Relaxed structures from a DFT study of the reaction Si2H5* → SiH(SiH3)* + H* (decomposition of an adsorbed fragment; the group's H moves to a surface Si atom that is two bonds from its site, and its Si atom bonds to a surface Si atom that is two bonds from its site) at the two atoms of one dimer (Si-Si2H5 and Si-H) on otherwise clean Si(001)-2×1

They can include metastable forms and reference structures, such as a clean host or a free molecule. Learned potentials proposed many of the starting structures, and made any amorphous part.

A slab (H38Si114), relaxed in r2SCAN+rVV10 with the first 64 atoms held:
152
Lattice="15.3748 0 0 0 15.3748 0 0 0 27.5" pbc="T T F"
H 1.922 0.789 6
H 5.766 0.789 6
H 9.609 0.789 6
H 13.453 0.789 6
H 1.922 3.055 6
H 5.766 3.055 6
H 9.609 3.055 6
H 13.453 3.055 6
H 1.922 4.633 6
H 5.766 4.633 6
H 9.609 4.633 6
H 13.453 4.633 6
H 1.922 6.899 6
H 5.766 6.899 6
H 9.609 6.899 6
H 13.453 6.899 6
H 1.922 8.476 6
H 5.766 8.476 6
H 9.609 8.476 6
H 13.453 8.476 6
H 1.922 10.742 6
H 5.766 10.742 6
H 9.609 10.742 6
H 13.453 10.742 6
H 1.922 12.32 6
H 5.766 12.32 6
H 9.609 12.32 6
H 13.453 12.32 6
H 1.922 14.586 6
H 5.766 14.586 6
H 9.609 14.586 6
H 13.453 14.586 6
Si 1.922 1.922 6.968
Si 5.766 1.922 6.968
Si 9.609 1.922 6.968
Si 13.453 1.922 6.968
Si 1.922 5.766 6.968
Si 5.766 5.766 6.968
Si 9.609 5.766 6.968
Si 13.453 5.766 6.968
Si 1.922 9.609 6.968
Si 5.766 9.609 6.968
Si 9.609 9.609 6.968
Si 13.453 9.609 6.968
Si 1.922 13.453 6.968
Si 5.766 13.453 6.968
Si 9.609 13.453 6.968
Si 13.453 13.453 6.968
Si 0 1.922 8.327
Si 3.844 1.922 8.327
Si 7.687 1.922 8.327
Si 11.531 1.922 8.327
Si 0 5.766 8.327
Si 3.844 5.766 8.327
Si 7.687 5.766 8.327
Si 11.531 5.766 8.327
Si 0 9.609 8.327
Si 3.844 9.609 8.327
Si 7.687 9.609 8.327
Si 11.531 9.609 8.327
Si 0 13.453 8.327
Si 3.844 13.453 8.327
Si 7.687 13.453 8.327
Si 11.531 13.453 8.327
Si 3.874 0.001 9.693
Si 7.644 0.009 9.706
Si 11.528 0.009 9.709
Si 3.895 3.836 9.665
Si 7.659 3.839 9.67
Si 11.603 3.83 9.664
Si 15.365 3.84 9.678
Si 3.861 7.694 9.674
Si 7.636 7.689 9.677
Si 11.574 7.701 9.665
Si 15.327 7.691 9.672
Si 3.908 11.529 9.688
Si 7.671 11.531 9.699
Si 11.561 11.524 9.708
Si 15.345 11.53 9.693
Si 15.315 15.372 9.679
Si 1.953 3.841 10.94
Si 9.641 3.815 10.896
Si 1.899 7.691 10.939
Si 9.616 7.756 10.908
Si 1.947 11.531 10.94
Si 1.895 15.368 10.937
Si 9.58 0.019 11.031
Si 9.61 11.525 11.008
Si 5.771 3.819 11.111
Si 13.484 3.834 11.121
Si 5.736 7.714 11.116
Si 13.449 7.708 11.119
Si 13.426 15.353 11.135
Si 5.792 11.528 11.157
Si 13.461 11.523 11.155
Si 5.752 15.369 11.165
Si 9.682 5.778 12.089
Si 1.919 1.916 12.261
Si 1.941 5.766 12.261
Si 1.912 9.61 12.27
Si 9.576 9.591 12.343
Si 1.917 13.451 12.272
Si 9.58 13.453 12.346
Si 9.533 1.996 12.362
Si 13.489 1.909 12.523
Si 5.727 5.764 12.45
Si 13.516 5.769 12.488
Si 5.758 1.928 12.569
Si 5.774 9.602 12.573
Si 13.422 9.6 12.568
Si 5.779 13.445 12.578
Si 13.434 13.445 12.567
Si 7.842 5.772 13.46
Si 11.47 5.816 13.658
Si 0.117 1.798 13.81
Si 11.486 1.869 13.813
Si 3.724 2.024 13.8
Si 3.757 5.662 13.797
Si 0.129 5.873 13.792
Si 0.091 9.494 13.801
Si 11.386 9.649 13.823
Si 3.733 9.721 13.799
Si 3.736 13.34 13.805
Si 0.098 13.552 13.803
Si 7.736 1.907 13.915
Si 7.772 9.564 13.89
Si 11.422 13.291 13.853
Si 7.792 13.465 13.855
Si 0.993 3.838 14.529
Si 10.595 3.862 14.526
Si 2.862 7.69 14.53
Si 0.979 11.521 14.539
Si 2.849 15.365 14.542
Si 10.468 15.291 14.576
Si 8.276 4.012 14.964
Si 8.396 7.491 14.956
Si 10.791 7.653 14.956
Si 8.441 11.517 15.058
Si 10.863 11.473 15.25
Si 8.252 15.367 15.216
Si 3.217 3.845 15.252
Si 0.637 7.683 15.258
Si 3.202 11.528 15.263
Si 0.624 15.36 15.271
H 11.331 7.538 16.344
H 7.823 11.53 16.418
Si 7.73 5.789 16.528
H 6.235 5.756 16.572
H 10.12 5.612 18.554
Si 8.643 5.703 18.682
H 8.146 4.505 19.404
H 8.296 6.927 19.448

A slab (H38Si114), relaxed in r2SCAN+rVV10 with the first 64 atoms held:
152
Lattice="15.3748 0 0 0 15.3748 0 0 0 27.5" pbc="T T F"
H 1.922 0.789 6
H 5.766 0.789 6
H 9.609 0.789 6
H 13.453 0.789 6
H 1.922 3.055 6
H 5.766 3.055 6
H 9.609 3.055 6
H 13.453 3.055 6
H 1.922 4.633 6
H 5.766 4.633 6
H 9.609 4.633 6
H 13.453 4.633 6
H 1.922 6.899 6
H 5.766 6.899 6
H 9.609 6.899 6
H 13.453 6.899 6
H 1.922 8.476 6
H 5.766 8.476 6
H 9.609 8.476 6
H 13.453 8.476 6
H 1.922 10.742 6
H 5.766 10.742 6
H 9.609 10.742 6
H 13.453 10.742 6
H 1.922 12.32 6
H 5.766 12.32 6
H 9.609 12.32 6
H 13.453 12.32 6
H 1.922 14.586 6
H 5.766 14.586 6
H 9.609 14.586 6
H 13.453 14.586 6
Si 1.922 1.922 6.968
Si 5.766 1.922 6.968
Si 9.609 1.922 6.968
Si 13.453 1.922 6.968
Si 1.922 5.766 6.968
Si 5.766 5.766 6.968
Si 9.609 5.766 6.968
Si 13.453 5.766 6.968
Si 1.922 9.609 6.968
Si 5.766 9.609 6.968
Si 9.609 9.609 6.968
Si 13.453 9.609 6.968
Si 1.922 13.453 6.968
Si 5.766 13.453 6.968
Si 9.609 13.453 6.968
Si 13.453 13.453 6.968
Si 0 1.922 8.327
Si 3.844 1.922 8.327
Si 7.687 1.922 8.327
Si 11.531 1.922 8.327
Si 0 5.766 8.327
Si 3.844 5.766 8.327
Si 7.687 5.766 8.327
Si 11.531 5.766 8.327
Si 0 9.609 8.327
Si 3.844 9.609 8.327
Si 7.687 9.609 8.327
Si 11.531 9.609 8.327
Si 0 13.453 8.327
Si 3.844 13.453 8.327
Si 7.687 13.453 8.327
Si 11.531 13.453 8.327
Si 3.87 0.003 9.694
Si 7.636 0.003 9.701
Si 11.523 0.007 9.707
Si 15.312 0.001 9.68
Si 3.9 3.836 9.669
Si 7.67 3.839 9.677
Si 11.606 3.831 9.667
Si 15.363 3.841 9.684
Si 3.862 7.694 9.674
Si 7.641 7.692 9.68
Si 11.574 7.702 9.666
Si 15.327 7.69 9.674
Si 3.903 11.529 9.686
Si 7.662 11.528 9.691
Si 11.56 11.522 9.703
Si 15.345 11.53 9.69
Si 1.891 -0.001 10.938
Si 1.957 3.842 10.941
Si 9.653 3.807 10.908
Si 1.9 7.687 10.939
Si 9.619 7.73 10.916
Si 1.944 11.533 10.94
Si 9.567 0.019 11.017
Si 9.602 11.505 10.99
Si 13.422 0.003 11.134
Si 5.778 3.822 11.114
Si 13.484 3.84 11.133
Si 5.737 7.705 11.116
Si 13.448 7.694 11.121
Si 13.459 11.526 11.147
Si 5.749 0.007 11.164
Si 5.787 11.529 11.152
Si 9.716 5.765 12.111
Si 1.918 1.92 12.267
Si 1.946 5.765 12.267
Si 1.913 9.609 12.265
Si 9.561 9.582 12.337
Si 9.56 13.436 12.3
Si 1.916 13.454 12.268
Si 9.545 1.969 12.351
Si 13.459 1.922 12.548
Si 5.746 5.763 12.46
Si 13.495 5.771 12.517
Si 13.455 13.458 12.543
Si 5.772 1.936 12.583
Si 5.762 9.599 12.565
Si 13.446 9.598 12.552
Si 5.764 13.452 12.563
Si 7.868 5.764 13.462
Si 11.45 5.777 13.702
Si 0.108 1.811 13.809
Si 3.731 2.031 13.804
Si 11.432 1.981 13.811
Si 3.768 5.66 13.8
Si 0.127 5.872 13.792
Si 0.101 9.492 13.803
Si 11.406 9.584 13.797
Si 3.727 9.72 13.796
Si 3.731 13.348 13.803
Si 11.423 13.411 13.787
Si 7.782 13.491 13.831
Si 0.102 13.561 13.804
Si 7.765 1.951 13.922
Si 7.754 9.534 13.887
Si 2.85 0.002 14.543
Si 0.998 3.842 14.534
Si 2.865 7.684 14.53
Si 0.98 11.526 14.535
Si 10.462 0.011 14.57
Si 10.737 3.919 14.92
Si 8.349 4.039 14.98
Si 8.389 7.48 14.975
Si 10.788 7.634 14.972
Si 8.344 11.523 15.029
Si 10.742 11.506 14.965
Si 8.255 0.005 15.206
Si 3.223 3.848 15.259
Si 0.641 7.679 15.261
Si 3.202 11.532 15.258
Si 0.623 15.372 15.268
H 11.335 7.585 16.36
H 7.858 11.544 16.439
H 6.171 5.78 16.524
Si 7.667 5.772 16.527
H 9.989 5.699 18.636
Si 8.507 5.757 18.711
H 8.11 6.99 19.439
H 8.016 4.567 19.452

A slab (H38Si114), relaxed in r2SCAN+rVV10 with the first 64 atoms held:
152
Lattice="15.3748 0 0 0 15.3748 0 0 0 27.5" pbc="T T F"
H 1.922 0.789 6
H 5.766 0.789 6
H 9.609 0.789 6
H 13.453 0.789 6
H 1.922 3.055 6
H 5.766 3.055 6
H 9.609 3.055 6
H 13.453 3.055 6
H 1.922 4.633 6
H 5.766 4.633 6
H 9.609 4.633 6
H 13.453 4.633 6
H 1.922 6.899 6
H 5.766 6.899 6
H 9.609 6.899 6
H 13.453 6.899 6
H 1.922 8.476 6
H 5.766 8.476 6
H 9.609 8.476 6
H 13.453 8.476 6
H 1.922 10.742 6
H 5.766 10.742 6
H 9.609 10.742 6
H 13.453 10.742 6
H 1.922 12.32 6
H 5.766 12.32 6
H 9.609 12.32 6
H 13.453 12.32 6
H 1.922 14.586 6
H 5.766 14.586 6
H 9.609 14.586 6
H 13.453 14.586 6
Si 1.922 1.922 6.968
Si 5.766 1.922 6.968
Si 9.609 1.922 6.968
Si 13.453 1.922 6.968
Si 1.922 5.766 6.968
Si 5.766 5.766 6.968
Si 9.609 5.766 6.968
Si 13.453 5.766 6.968
Si 1.922 9.609 6.968
Si 5.766 9.609 6.968
Si 9.609 9.609 6.968
Si 13.453 9.609 6.968
Si 1.922 13.453 6.968
Si 5.766 13.453 6.968
Si 9.609 13.453 6.968
Si 13.453 13.453 6.968
Si 0 1.922 8.327
Si 3.844 1.922 8.327
Si 7.687 1.922 8.327
Si 11.531 1.922 8.327
Si 0 5.766 8.327
Si 3.844 5.766 8.327
Si 7.687 5.766 8.327
Si 11.531 5.766 8.327
Si 0 9.609 8.327
Si 3.844 9.609 8.327
Si 7.687 9.609 8.327
Si 11.531 9.609 8.327
Si 0 13.453 8.327
Si 3.844 13.453 8.327
Si 7.687 13.453 8.327
Si 11.531 13.453 8.327
Si 7.647 -0.001 9.708
Si 3.895 3.846 9.682
Si 7.653 3.845 9.687
Si 11.549 3.846 9.71
Si 15.341 3.846 9.687
Si 3.861 7.681 9.677
Si 7.64 7.683 9.678
Si 11.583 7.673 9.659
Si 15.328 7.685 9.673
Si 3.894 11.537 9.664
Si 7.673 11.539 9.681
Si 11.608 11.546 9.668
Si 15.362 11.533 9.683
Si 3.874 15.373 9.695
Si 11.526 15.368 9.709
Si 15.311 15.372 9.679
Si 1.938 3.844 10.938
Si 9.624 7.644 10.895
Si 1.899 7.687 10.941
Si 1.955 11.53 10.939
Si 9.657 11.573 10.915
Si 1.893 15.373 10.935
Si 9.58 3.864 10.998
Si 9.577 15.356 11.032
Si 5.776 3.854 11.143
Si 13.458 3.853 11.145
Si 5.739 7.672 11.117
Si 13.451 7.682 11.12
Si 5.771 11.544 11.103
Si 13.488 11.531 11.135
Si 13.425 15.367 11.139
Si 5.756 15.368 11.168
Si 9.718 9.604 12.093
Si 1.909 1.919 12.261
Si 9.586 1.931 12.333
Si 1.912 5.764 12.267
Si 9.569 5.796 12.323
Si 1.944 9.61 12.269
Si 1.919 13.453 12.264
Si 9.573 13.419 12.379
Si 13.464 1.921 12.537
Si 5.749 9.614 12.464
Si 13.485 9.601 12.52
Si 5.734 1.936 12.556
Si 5.761 5.775 12.561
Si 13.44 5.78 12.55
Si 5.753 13.424 12.568
Si 13.468 13.444 12.555
Si 7.878 9.61 13.452
Si 11.433 9.62 13.692
Si 0.104 1.815 13.802
Si 3.713 2.037 13.805
Si 11.448 1.99 13.786
Si 3.728 5.657 13.797
Si 11.398 5.789 13.79
Si 0.095 5.882 13.802
Si 0.121 9.502 13.792
Si 3.769 9.717 13.801
Si 3.725 13.338 13.806
Si 0.115 13.559 13.807
Si 7.724 1.984 13.856
Si 7.76 5.84 13.863
Si 7.736 13.302 13.895
Si 11.47 13.356 13.859
Si 0.978 3.852 14.535
Si 2.865 7.693 14.529
Si 0.998 11.527 14.538
Si 2.846 15.373 14.535
Si 10.691 15.358 14.678
Si 8.417 15.35 14.807
Si 8.373 3.899 15.042
Si 10.783 3.879 15.026
Si 10.788 7.747 14.955
Si 8.388 7.889 14.961
Si 8.43 11.292 14.995
Si 10.831 11.433 15.041
Si 0.625 0.001 15.264
Si 3.201 3.851 15.266
Si 0.641 7.695 15.257
Si 3.223 11.524 15.266
H 11.332 7.797 16.344
H 11.347 3.878 16.407
H 6.153 9.606 16.447
Si 7.648 9.584 16.515
Si 8.378 9.567 18.74
H 9.855 9.43 18.752
H 8.006 10.838 19.414
H 7.78 8.426 19.48

A slab (H38Si114), relaxed in r2SCAN+rVV10 with the first 64 atoms held:
152
Lattice="15.3748 0 0 0 15.3748 0 0 0 27.5" pbc="T T F"
H 1.922 0.789 6
H 5.766 0.789 6
H 9.609 0.789 6
H 13.453 0.789 6
H 1.922 3.055 6
H 5.766 3.055 6
H 9.609 3.055 6
H 13.453 3.055 6
H 1.922 4.633 6
H 5.766 4.633 6
H 9.609 4.633 6
H 13.453 4.633 6
H 1.922 6.899 6
H 5.766 6.899 6
H 9.609 6.899 6
H 13.453 6.899 6
H 1.922 8.476 6
H 5.766 8.476 6
H 9.609 8.476 6
H 13.453 8.476 6
H 1.922 10.742 6
H 5.766 10.742 6
H 9.609 10.742 6
H 13.453 10.742 6
H 1.922 12.32 6
H 5.766 12.32 6
H 9.609 12.32 6
H 13.453 12.32 6
H 1.922 14.586 6
H 5.766 14.586 6
H 9.609 14.586 6
H 13.453 14.586 6
Si 1.922 1.922 6.968
Si 5.766 1.922 6.968
Si 9.609 1.922 6.968
Si 13.453 1.922 6.968
Si 1.922 5.766 6.968
Si 5.766 5.766 6.968
Si 9.609 5.766 6.968
Si 13.453 5.766 6.968
Si 1.922 9.609 6.968
Si 5.766 9.609 6.968
Si 9.609 9.609 6.968
Si 13.453 9.609 6.968
Si 1.922 13.453 6.968
Si 5.766 13.453 6.968
Si 9.609 13.453 6.968
Si 13.453 13.453 6.968
Si 0 1.922 8.327
Si 3.844 1.922 8.327
Si 7.687 1.922 8.327
Si 11.531 1.922 8.327
Si 0 5.766 8.327
Si 3.844 5.766 8.327
Si 7.687 5.766 8.327
Si 11.531 5.766 8.327
Si 0 9.609 8.327
Si 3.844 9.609 8.327
Si 7.687 9.609 8.327
Si 11.531 9.609 8.327
Si 0 13.453 8.327
Si 3.844 13.453 8.327
Si 7.687 13.453 8.327
Si 11.531 13.453 8.327
Si 15.311 -0.001 9.681
Si 3.897 3.847 9.683
Si 7.657 3.847 9.686
Si 15.34 3.845 9.689
Si 11.553 3.851 9.706
Si 3.863 7.681 9.676
Si 7.643 7.683 9.68
Si 11.578 7.673 9.663
Si 15.33 7.685 9.672
Si 3.895 11.537 9.666
Si 7.668 11.535 9.674
Si 11.602 11.544 9.669
Si 15.359 11.534 9.684
Si 3.873 15.372 9.696
Si 7.649 15.372 9.708
Si 11.528 15.368 9.708
Si 1.892 0.001 10.939
Si 1.939 3.844 10.938
Si 9.623 7.643 10.909
Si 1.901 7.688 10.94
Si 1.953 11.533 10.939
Si 9.645 11.569 10.909
Si 9.588 3.866 10.991
Si 9.581 15.355 11.032
Si 13.455 3.849 11.15
Si 5.781 3.852 11.142
Si 5.741 7.67 11.118
Si 13.452 7.681 11.118
Si 5.774 11.546 11.105
Si 13.482 11.537 11.135
Si 13.425 15.372 11.14
Si 5.757 15.367 11.165
Si 9.718 9.607 12.103
Si 1.911 1.923 12.266
Si 9.59 1.94 12.311
Si 1.912 5.765 12.265
Si 9.568 5.793 12.331
Si 1.946 9.61 12.267
Si 1.916 13.454 12.266
Si 9.572 13.403 12.361
Si 13.449 1.919 12.549
Si 13.443 5.781 12.55
Si 5.749 9.613 12.464
Si 13.496 9.602 12.514
Si 5.746 1.933 12.551
Si 5.759 5.774 12.563
Si 5.76 13.428 12.571
Si 13.456 13.451 12.556
Si 7.875 9.606 13.459
Si 11.45 9.597 13.694
Si 0.099 1.814 13.803
Si 3.722 2.035 13.802
Si 7.76 1.954 13.813
Si 11.418 1.955 13.793
Si 3.726 5.655 13.797
Si 11.404 5.791 13.794
Si 0.098 5.881 13.801
Si 0.127 9.502 13.792
Si 3.768 9.718 13.8
Si 3.727 13.34 13.803
Si 11.434 13.414 13.827
Si 0.107 13.561 13.808
Si 7.754 5.85 13.879
Si 7.751 13.339 13.898
Si 2.851 -0.001 14.537
Si 0.978 3.848 14.534
Si 2.865 7.693 14.529
Si 0.998 11.531 14.535
Si 10.731 -0.001 14.869
Si 10.785 11.455 14.933
Si 8.426 15.356 14.891
Si 8.409 3.882 14.988
Si 10.809 3.872 15.021
Si 10.792 7.741 14.967
Si 8.393 7.892 14.973
Si 8.395 11.305 14.993
Si 0.628 0.002 15.263
Si 3.201 3.847 15.263
Si 0.642 7.694 15.258
Si 3.224 11.526 15.263
H 11.346 3.873 16.412
H 11.339 7.794 16.354
H 6.156 9.602 16.463
Si 7.651 9.589 16.523
H 9.878 9.527 18.745
Si 8.395 9.588 18.743
H 7.962 10.83 19.434
H 7.862 8.409 19.473

A slab (H38Si114), relaxed in r2SCAN+rVV10 with the first 64 atoms held:
152
Lattice="15.3748 0 0 0 15.3748 0 0 0 27.5" pbc="T T F"
H 1.922 0.789 6
H 5.766 0.789 6
H 9.609 0.789 6
H 13.453 0.789 6
H 1.922 3.055 6
H 5.766 3.055 6
H 9.609 3.055 6
H 13.453 3.055 6
H 1.922 4.633 6
H 5.766 4.633 6
H 9.609 4.633 6
H 13.453 4.633 6
H 1.922 6.899 6
H 5.766 6.899 6
H 9.609 6.899 6
H 13.453 6.899 6
H 1.922 8.476 6
H 5.766 8.476 6
H 9.609 8.476 6
H 13.453 8.476 6
H 1.922 10.742 6
H 5.766 10.742 6
H 9.609 10.742 6
H 13.453 10.742 6
H 1.922 12.32 6
H 5.766 12.32 6
H 9.609 12.32 6
H 13.453 12.32 6
H 1.922 14.586 6
H 5.766 14.586 6
H 9.609 14.586 6
H 13.453 14.586 6
Si 1.922 1.922 6.968
Si 5.766 1.922 6.968
Si 9.609 1.922 6.968
Si 13.453 1.922 6.968
Si 1.922 5.766 6.968
Si 5.766 5.766 6.968
Si 9.609 5.766 6.968
Si 13.453 5.766 6.968
Si 1.922 9.609 6.968
Si 5.766 9.609 6.968
Si 9.609 9.609 6.968
Si 13.453 9.609 6.968
Si 1.922 13.453 6.968
Si 5.766 13.453 6.968
Si 9.609 13.453 6.968
Si 13.453 13.453 6.968
Si 0 1.922 8.327
Si 3.844 1.922 8.327
Si 7.687 1.922 8.327
Si 11.531 1.922 8.327
Si 0 5.766 8.327
Si 3.844 5.766 8.327
Si 7.687 5.766 8.327
Si 11.531 5.766 8.327
Si 0 9.609 8.327
Si 3.844 9.609 8.327
Si 7.687 9.609 8.327
Si 11.531 9.609 8.327
Si 0 13.453 8.327
Si 3.844 13.453 8.327
Si 7.687 13.453 8.327
Si 11.531 13.453 8.327
Si 15.323 0.003 9.675
Si 3.893 3.847 9.692
Si 7.66 3.846 9.7
Si 15.351 3.844 9.695
Si 11.57 3.851 9.708
Si 3.847 7.681 9.678
Si 7.622 7.687 9.676
Si 11.579 7.674 9.667
Si 15.333 7.683 9.674
Si 0 11.535 9.68
Si 3.885 11.538 9.672
Si 7.65 11.535 9.674
Si 11.61 11.544 9.665
Si 3.87 15.373 9.684
Si 7.635 15.365 9.699
Si 11.54 15.366 9.703
Si 1.901 0.006 10.934
Si 9.608 7.633 10.891
Si 9.642 11.554 10.887
Si 1.94 3.858 10.961
Si 9.61 3.857 10.997
Si 1.893 7.685 10.955
Si 1.949 11.521 10.961
Si 9.581 15.341 11.002
Si 13.435 0.018 11.132
Si 5.725 7.671 11.12
Si 13.454 7.667 11.123
Si 5.763 11.546 11.119
Si 13.493 11.535 11.12
Si 5.783 3.857 11.159
Si 13.467 3.857 11.159
Si 5.745 15.372 11.154
Si 9.682 9.6 12.097
Si 1.915 1.919 12.263
Si 9.59 1.912 12.311
Si 1.924 5.77 12.291
Si 9.585 5.795 12.338
Si 1.954 9.605 12.285
Si 9.532 13.375 12.349
Si 1.919 13.463 12.256
Si 5.689 9.609 12.474
Si 13.551 9.604 12.495
Si 13.515 13.463 12.517
Si 5.743 1.925 12.556
Si 13.466 1.926 12.564
Si 5.714 5.782 12.579
Si 13.46 5.776 12.58
Si 5.742 13.448 12.566
Si 7.825 9.609 13.449
Si 11.496 9.553 13.648
Si 0.121 1.824 13.811
Si 7.762 1.827 13.825
Si 3.72 2.036 13.81
Si 11.432 2.038 13.826
Si 3.685 5.742 13.822
Si 11.403 5.754 13.819
Si 0.114 5.906 13.833
Si 0.146 9.469 13.823
Si 3.719 9.633 13.82
Si 3.717 13.352 13.803
Si 11.499 13.486 13.79
Si 0.135 13.567 13.813
Si 7.726 5.891 13.875
Si 7.732 13.464 13.902
Si 2.844 0.007 14.545
Si 0.995 3.871 14.527
Si 0.999 11.512 14.517
Si 10.584 11.498 14.492
Si 10.45 0.052 14.553
Si 8.659 3.86 14.58
Si 3.09 7.691 15.018
Si 10.803 7.738 14.969
Si 8.414 7.918 14.969
Si 8.272 11.366 14.957
Si 3.213 3.871 15.226
Si 10.879 3.886 15.199
Si 3.218 11.51 15.21
Si 0.621 0.009 15.278
Si 0.656 7.689 15.322
Si 8.251 15.359 15.257
H 3.75 7.692 16.36
H 11.344 7.849 16.355
H 6.214 9.63 16.537
Si 7.708 9.609 16.531
H 10.059 9.741 18.607
Si 8.578 9.693 18.703
H 8.096 10.913 19.397
H 8.178 8.486 19.47

A slab (H38Si114), relaxed in r2SCAN+rVV10 with the first 64 atoms held:
152
Lattice="15.3748 0 0 0 15.3748 0 0 0 27.5" pbc="T T F"
H 1.922 0.789 6
H 5.766 0.789 6
H 9.609 0.789 6
H 13.453 0.789 6
H 1.922 3.055 6
H 5.766 3.055 6
H 9.609 3.055 6
H 13.453 3.055 6
H 1.922 4.633 6
H 5.766 4.633 6
H 9.609 4.633 6
H 13.453 4.633 6
H 1.922 6.899 6
H 5.766 6.899 6
H 9.609 6.899 6
H 13.453 6.899 6
H 1.922 8.476 6
H 5.766 8.476 6
H 9.609 8.476 6
H 13.453 8.476 6
H 1.922 10.742 6
H 5.766 10.742 6
H 9.609 10.742 6
H 13.453 10.742 6
H 1.922 12.32 6
H 5.766 12.32 6
H 9.609 12.32 6
H 13.453 12.32 6
H 1.922 14.586 6
H 5.766 14.586 6
H 9.609 14.586 6
H 13.453 14.586 6
Si 1.922 1.922 6.968
Si 5.766 1.922 6.968
Si 9.609 1.922 6.968
Si 13.453 1.922 6.968
Si 1.922 5.766 6.968
Si 5.766 5.766 6.968
Si 9.609 5.766 6.968
Si 13.453 5.766 6.968
Si 1.922 9.609 6.968
Si 5.766 9.609 6.968
Si 9.609 9.609 6.968
Si 13.453 9.609 6.968
Si 1.922 13.453 6.968
Si 5.766 13.453 6.968
Si 9.609 13.453 6.968
Si 13.453 13.453 6.968
Si 0 1.922 8.327
Si 3.844 1.922 8.327
Si 7.687 1.922 8.327
Si 11.531 1.922 8.327
Si 0 5.766 8.327
Si 3.844 5.766 8.327
Si 7.687 5.766 8.327
Si 11.531 5.766 8.327
Si 0 9.609 8.327
Si 3.844 9.609 8.327
Si 7.687 9.609 8.327
Si 11.531 9.609 8.327
Si 0 13.453 8.327
Si 3.844 13.453 8.327
Si 7.687 13.453 8.327
Si 11.531 13.453 8.327
Si 3.875 0.004 9.693
Si 7.641 0 9.7
Si 11.52 0.006 9.709
Si 15.314 0.003 9.676
Si 3.904 3.835 9.67
Si 7.678 3.837 9.685
Si 11.603 3.83 9.672
Si 15.364 3.842 9.685
Si 3.861 7.694 9.672
Si 7.637 7.694 9.676
Si 11.573 7.703 9.665
Si 15.33 7.688 9.671
Si 3.904 11.529 9.685
Si 7.66 11.53 9.691
Si 11.554 11.523 9.704
Si 15.346 11.53 9.686
Si 1.894 0.002 10.934
Si 1.96 3.843 10.94
Si 9.658 3.792 10.93
Si 1.901 7.685 10.938
Si 9.616 7.719 10.911
Si 1.944 11.532 10.937
Si 9.569 0.02 11.03
Si 9.596 11.511 10.998
Si 13.426 0.014 11.128
Si 5.782 3.817 11.119
Si 13.486 3.841 11.133
Si 5.734 7.701 11.112
Si 13.45 7.685 11.114
Si 13.459 11.527 11.139
Si 5.753 0.013 11.164
Si 5.786 11.533 11.154
Si 9.721 5.762 12.114
Si 1.918 1.92 12.265
Si 1.947 5.765 12.269
Si 1.913 9.609 12.26
Si 9.544 9.58 12.33
Si 9.549 13.434 12.326
Si 1.916 13.455 12.261
Si 9.552 1.955 12.392
Si 5.749 5.762 12.46
Si 13.488 5.771 12.519
Si 13.462 9.595 12.533
Si 13.479 13.465 12.522
Si 5.783 1.935 12.594
Si 13.459 1.926 12.551
Si 5.754 9.596 12.557
Si 5.761 13.459 12.562
Si 7.871 5.758 13.457
Si 11.446 5.748 13.707
Si 0.107 1.811 13.804
Si 3.732 2.03 13.802
Si 11.449 2.021 13.835
Si 3.771 5.657 13.801
Si 0.124 5.872 13.789
Si 0.105 9.489 13.802
Si 11.427 9.548 13.77
Si 3.724 9.717 13.793
Si 3.726 13.351 13.797
Si 7.763 13.535 13.843
Si 11.467 13.476 13.785
Si 0.109 13.567 13.802
Si 7.767 1.94 13.945
Si 7.739 9.518 13.884
Si 2.839 0.005 14.537
Si 0.993 3.843 14.532
Si 2.864 7.679 14.529
Si 0.977 11.527 14.53
Si 10.496 0.052 14.611
Si 10.67 11.525 14.714
Si 10.786 3.925 15.007
Si 8.392 4.035 14.969
Si 8.382 7.472 14.977
Si 10.782 7.616 14.97
Si 8.303 11.534 14.997
Si 0.616 0.001 15.273
Si 8.267 0.012 15.254
Si 3.216 3.846 15.256
Si 0.64 7.676 15.26
Si 3.2 11.532 15.25
H 6.152 5.76 16.442
H 11.334 7.605 16.357
H 7.95 11.538 16.446
Si 7.648 5.747 16.507
Si 8.379 5.77 18.731
H 9.862 5.808 18.743
H 7.92 4.549 19.441
H 7.86 6.971 19.435
